Relaxed structures: Pnnm FeSe2(010) on F-43m ScNiSb(110)

3 cells of FeSe2(010) on 2 of ScNiSb(110), with [101] along [001]; the film is strained by +3.8% and −1.9% in the plane and −0.4% along its normal. The learned potential PET-MAD placed the film on the substrate, for up to three pairs of terminations. DFT then relaxed up to 6 Å on each side of the interface, with the rest of the substrate held and the rest of the film rigid, and the same atoms of each slab alone.

The interface (24 Fe, 22 Ni, 22 Sb, 22 Sc and 48 Se atoms), relaxed in r2SCAN+rVV10:
138
Lattice="0 6.0657 0 -8.5783 0 0 0 0 60.48" pbc="T T F"
Sb -4.289 3.015 7.613
Sb 0 3.015 7.613
Sc -4.288 6.031 7.816
Sc 0.001 6.031 7.816
Ni -6.434 4.454 7.915
Ni -2.145 4.454 7.915
Sb -6.434 0.01 9.895
Sb -2.145 0.01 9.895
Ni -4.289 1.508 9.91
Ni 0 1.508 9.91
Sc -6.431 3.027 9.866
Sc -2.142 3.027 9.866
Sc -8.576 0.001 12.03
Sc -4.287 0.001 12.03
Sb -4.29 3.034 12.029
Sb -0.001 3.034 12.029
Ni -6.434 4.547 12.031
Ni -2.145 4.547 12.031
Sb -6.434 0 14.157
Sb -2.145 0 14.157
Ni -4.289 1.516 14.157
Ni 0 1.516 14.157
Sc -6.434 3.033 14.157
Sc -2.145 3.033 14.157
Sc -4.289 0 16.301
Sc 0 0 16.301
Sb -4.289 3.033 16.301
Sb 0 3.033 16.301
Ni -6.434 4.549 16.301
Ni -2.145 4.549 16.301
Sb -6.434 0 18.446
Sb -2.145 0 18.446
Ni -4.289 1.516 18.446
Ni 0 1.516 18.446
Sc -6.434 3.033 18.446
Sc -2.145 3.033 18.446
Sc -4.289 0 20.59
Sc 0 0 20.59
Sb -4.289 3.033 20.59
Sb 0 3.033 20.59
Ni -6.434 4.549 20.59
Ni -2.145 4.549 20.59
Sb -6.434 0 22.735
Sb -2.145 0 22.735
Ni -4.289 1.516 22.735
Ni 0 1.516 22.735
Sc -6.434 3.033 22.735
Sc -2.145 3.033 22.735
Sc -4.287 0.002 24.89
Sb -8.576 3.027 24.852
Sb -4.286 3.032 24.877
Ni -2.143 4.549 24.865
Ni -6.43 4.553 24.871
Sc -8.573 6.053 24.875
Sb -6.436 0.018 27.045
Ni -8.575 1.477 26.98
Ni -4.277 1.523 27.042
Sc -6.469 3.036 26.994
Sc -2.096 3.006 26.987
Sb -2.131 6.048 27.025
Sb -4.265 3.247 28.97
Sb -0.018 2.975 29.126
Ni -2.106 4.52 29.111
Ni -6.448 4.567 29.091
Sc -8.561 0.01 29.287
Sc -4.29 0.112 29.276
Se -2.053 0.067 30.896
Se -4.934 1.965 31.202
Se -7.25 4.592 31.306
Fe -6.927 2.389 32.24
Fe -1.074 4.324 32.164
Fe -4.019 0.156 32.267
Se -0.547 2.186 32.827
Se -3.339 4.16 32.87
Se -6.252 0.169 32.971
Se -3.369 1.137 34.218
Se -0.531 5.198 34.2
Se -6.239 3.175 34.252
Fe -1.143 1.283 34.969
Fe -3.993 3.275 34.968
Fe -6.876 5.32 35.005
Se -7.484 1.433 35.749
Se -1.742 3.449 35.722
Se -4.601 5.462 35.743
Se -1.751 0.411 37.102
Se -4.611 2.433 37.102
Se -7.47 4.455 37.102
Fe -4.005 0.262 37.846
Fe -6.864 2.284 37.846
Fe -1.145 4.306 37.846
Se -6.259 0.114 38.592
Se -0.54 2.135 38.592
Se -3.399 4.157 38.592
Se -3.4 1.123 39.963
Se -6.259 3.145 39.963
Se -0.54 5.167 39.963
Fe -1.145 1.274 40.709
Fe -4.004 3.296 40.709
Fe -6.864 5.317 40.709
Se -7.471 1.422 41.452
Se -1.753 3.444 41.452
Se -4.612 5.466 41.452
Se -1.751 0.411 42.826
Se -4.611 2.433 42.826
Se -7.47 4.455 42.826
Fe -4.005 0.262 43.57
Fe -6.864 2.284 43.57
Fe -1.145 4.306 43.57
Se -6.259 0.114 44.316
Se -0.54 2.135 44.316
Se -3.399 4.157 44.316
Se -3.4 1.123 45.688
Se -6.259 3.145 45.688
Se -0.54 5.167 45.688
Fe -1.145 1.274 46.433
Fe -4.004 3.296 46.433
Fe -6.864 5.317 46.433
Se -7.471 1.422 47.176
Se -1.753 3.444 47.176
Se -4.612 5.466 47.176
Se -1.753 0.413 48.545
Se -4.612 2.435 48.545
Se -7.471 4.457 48.545
Fe -4.008 0.255 49.29
Fe -6.867 2.277 49.29
Fe -1.148 4.299 49.29
Se -6.247 0.122 50.03
Se -0.528 2.144 50.03
Se -3.387 4.166 50.03
Se -3.401 1.114 51.472
Se -6.261 3.136 51.472
Se -0.542 5.158 51.472
Fe -1.084 1.357 52.028
Fe -3.943 3.379 52.028
Fe -6.803 5.401 52.028
Se -7.503 1.379 52.927
Se -1.784 3.401 52.927
Se -4.643 5.423 52.927

The strained slab of Pnnm FeSe2(010) alone (24 Fe and 48 Se atoms), relaxed in r2SCAN+rVV10:
72
Lattice="0 6.0657 0 -8.5783 0 0 0 0 35.84" pbc="T T F"
Se -1.784 0.311 7.125
Se -4.643 2.333 7.125
Se -7.503 4.355 7.125
Fe -3.935 0.299 8.012
Fe -6.795 2.321 8.012
Fe -1.076 4.343 8.012
Se -6.234 0.077 8.596
Se -0.515 2.099 8.596
Se -3.375 4.121 8.596
Se -3.367 1.099 10.026
Se -6.226 3.121 10.025
Se -0.508 5.143 10.025
Fe -1.125 1.236 10.759
Fe -3.984 3.258 10.759
Fe -6.844 5.28 10.759
Se -7.45 1.391 11.509
Se -1.731 3.413 11.509
Se -4.59 5.435 11.509
Se -1.728 0.383 12.882
Se -4.587 2.405 12.882
Se -7.447 4.427 12.882
Fe -3.981 0.234 13.626
Fe -6.841 2.256 13.626
Fe -1.122 4.278 13.626
Se -6.235 0.086 14.372
Se -0.517 2.107 14.372
Se -3.376 4.129 14.372
Se -3.376 1.095 15.743
Se -6.236 3.117 15.743
Se -0.517 5.139 15.743
Fe -1.122 1.246 16.489
Fe -3.981 3.268 16.489
Fe -6.84 5.29 16.489
Se -7.448 1.394 17.232
Se -1.729 3.416 17.232
Se -4.589 5.438 17.232
Se -1.728 0.383 18.606
Se -4.587 2.405 18.606
Se -7.447 4.427 18.606
Fe -3.981 0.234 19.35
Fe -6.841 2.256 19.35
Fe -1.122 4.278 19.35
Se -6.235 0.086 20.096
Se -0.517 2.107 20.096
Se -3.376 4.129 20.096
Se -3.376 1.095 21.468
Se -6.236 3.117 21.468
Se -0.517 5.139 21.468
Fe -1.122 1.246 22.213
Fe -3.981 3.268 22.213
Fe -6.84 5.29 22.213
Se -7.448 1.394 22.956
Se -1.729 3.416 22.956
Se -4.589 5.438 22.956
Se -1.729 0.385 24.326
Se -4.589 2.407 24.326
Se -7.448 4.429 24.326
Fe -3.984 0.227 25.07
Fe -6.844 2.249 25.07
Fe -1.125 4.271 25.07
Se -6.223 0.095 25.81
Se -0.505 2.116 25.81
Se -3.364 4.138 25.81
Se -3.378 1.086 27.252
Se -6.238 3.108 27.252
Se -0.519 5.13 27.252
Fe -1.061 1.329 27.808
Fe -3.92 3.351 27.808
Fe -6.78 5.373 27.808
Se -7.479 1.351 28.707
Se -1.761 3.373 28.707
Se -4.62 5.395 28.707
